Relaxed crystal structures

TaW (Pm-3m), relaxed in revTPSS:
{"group": "Pm-3m", "cell": {"a": 3.207}, "sites": [["Ta", "1a", 0, 0, 0], ["W", "1b", 0.5, 0.5, 0.5]]}

TaNbMo2 (Fm-3m), relaxed in r2SCAN:
{"group": "Fm-3m", "cell": {"a": 6.435}, "sites": [["Ta", "4a", 0, 0, 0], ["Nb", "4b", 0.5, 0.5, 0.5], ["Mo", "8c", 0.25, 0.25, 0.25]]}

ReAl (Pm-3m), relaxed in r2SCAN:
{"group": "Pm-3m", "cell": {"a": 3.04}, "sites": [["Al", "1a", 0, 0, 0], ["Re", "1b", 0.5, 0.5, 0.5]]}

TaTe (P-6m2), relaxed in r2SCAN:
{"group": "P-6m2", "cell": {"a": 3.658, "c": 3.692}, "sites": [["Ta", "1a", 0, 0, 0], ["Te", "1d", "1/3", "2/3", 0.5]]}

TaTe (Pnma), relaxed in r2SCAN:
{"group": "Pnma", "cell": {"a": 7.346, "b": 3.646, "c": 6.585}, "sites": [["Ta", "4c", 0.0198, 0.25, 0.16], ["Te", "4c", 0.198, 0.25, 0.5659]]}

TaNbWMo (F-43m), relaxed in r2SCAN:
{"group": "F-43m", "cell": {"a": 6.444}, "sites": [["Ta", "4a", 0, 0, 0], ["Nb", "4b", 0.5, 0.5, 0.5], ["Mo", "4c", 0.25, 0.25, 0.25], ["W", "4d", 0.75, 0.75, 0.75]]}

TaVMo2 (Fm-3m), relaxed in r2SCAN:
{"group": "Fm-3m", "cell": {"a": 6.284}, "sites": [["Ta", "4a", 0, 0, 0], ["V", "4b", 0.5, 0.5, 0.5], ["Mo", "8c", 0.25, 0.25, 0.25]]}

TaNb2Re (Fm-3m), relaxed in r2SCAN:
{"group": "Fm-3m", "cell": {"a": 6.471}, "sites": [["Ta", "4a", 0, 0, 0], ["Re", "4b", 0.5, 0.5, 0.5], ["Nb", "8c", 0.25, 0.25, 0.25]]}

HfTaMoTc (F-43m), relaxed in r2SCAN:
{"group": "F-43m", "cell": {"a": 6.461}, "sites": [["Ta", "4a", 0, 0, 0], ["Hf", "4b", 0.5, 0.5, 0.5], ["Mo", "4c", 0.25, 0.25, 0.25], ["Tc", "4d", 0.75, 0.75, 0.75]]}

TaMo (Imma), relaxed in r2SCAN:
{"group": "Imma", "cell": {"a": 3.218, "b": 4.49, "c": 9.243}, "sites": [["Ta", "4e", 0, 0.25, 0.1187], ["Mo", "4e", 0, 0.25, 0.6309]]}

TaMo (Cmmm), relaxed in r2SCAN:
{"group": "Cmmm", "cell": {"a": 3.214, "b": 13.751, "c": 4.522}, "sites": [["Ta", "2a", 0, 0, 0], ["Ta", "4j", 0, 0.1622, 0.5], ["Mo", "2c", 0.5, 0, 0.5], ["Mo", "4i", 0, 0.329, 0]]}

TaMo (Imma), relaxed in r2SCAN:
{"group": "Imma", "cell": {"a": 3.218, "b": 4.539, "c": 18.248}, "sites": [["Ta", "4e", 0, 0.25, 0.0621], ["Ta", "4e", 0, 0.25, 0.8159], ["Mo", "4e", 0, 0.25, 0.5625], ["Mo", "4e", 0, 0.25, 0.3095]]}
